Relaxed structures: Cu3FeSe4

One point defect at a time was put into Cu3FeSe4: Fe vacancy; Se vacancy. The perfect cell has 32 atoms. Its lattice was held, and the atoms relaxed.

Cu3FeSe4 (P-43m), spin-polarized, relaxed in r2SCAN:
{"group": "P-43m", "cell": {"a": 5.524}, "sites": [["Cu", "3c", 0, 0.5, 0.5], ["Fe", "1b", 0.5, 0.5, 0.5], ["Se", "4e", 0.2511, 0.2511, 0.2511]]}

A neutral Fe vacancy in Cu3FeSe4 (P-43m), 32-atom cell, spin-polarized, relaxed in r2SCAN:
{"group": "I-43m", "cell": {"a": 11.047}, "sites": [["Cu", "12d", 0, 0.25, 0.5], ["Cu", "12e", 0, 0, 0.2428], ["Fe", "6b", 0, 0, 0.5], ["Se", "8c", 0.1211, 0.1211, 0.8789], ["Se", "24g", 0.1233, 0.1233, 0.3745]]}

A neutral Fe vacancy in Cu3FeSe4 (P-43m), 32-atom cell, spin-polarized, relaxed in PBEsol:
{"group": "I-43m", "cell": {"a": 10.867}, "sites": [["Cu", "12d", 0, 0.25, 0.5], ["Cu", "12e", 0, 0, 0.2421], ["Fe", "6b", 0, 0, 0.5], ["Se", "8c", 0.1277, 0.1277, 0.8723], ["Se", "24g", 0.1234, 0.1234, 0.3733]]}

A neutral Se vacancy in Cu3FeSe4 (P-43m), 32-atom cell, spin-polarized, relaxed in r2SCAN:
{"group": "R3m", "cell": {"a": 15.623, "c": 9.567}, "sites": [["Cu", "9b", 0.0858, 0.1715, 0.1635], ["Cu", "9b", 0.1987, 0.0993, 0.8556], ["Cu", "18c", 0.0006, 0.2511, 0.4943], ["Fe", "3a", 0, 0, 0.036], ["Fe", "9b", 0.1676, 0.3351, 0.3267], ["Se", "9b", 0.0844, 0.1689, 0.4124], ["Se", "9b", 0.1676, 0.0838, 0.0903], ["Se", "9b", 0.1676, 0.3352, 0.0781], ["Se", "18c", 0.0014, 0.2499, 0.7449]]}

A neutral Se vacancy in Cu3FeSe4 (P-43m), 32-atom cell, spin-polarized, relaxed in PBEsol:
{"group": "R3m", "cell": {"a": 15.368, "c": 9.411}, "sites": [["Cu", "9b", 0.0862, 0.1723, 0.1643], ["Cu", "9b", 0.1864, 0.0932, 0.85], ["Cu", "18c", 0.0016, 0.2537, 0.495], ["Fe", "3a", 0, 0, 0.0342], ["Fe", "9b", 0.1685, 0.3369, 0.3277], ["Se", "9b", 0.0849, 0.1697, 0.4137], ["Se", "9b", 0.1679, 0.084, 0.0915], ["Se", "9b", 0.1682, 0.3364, 0.0762], ["Se", "18c", 0.004, 0.2489, 0.7461]]}
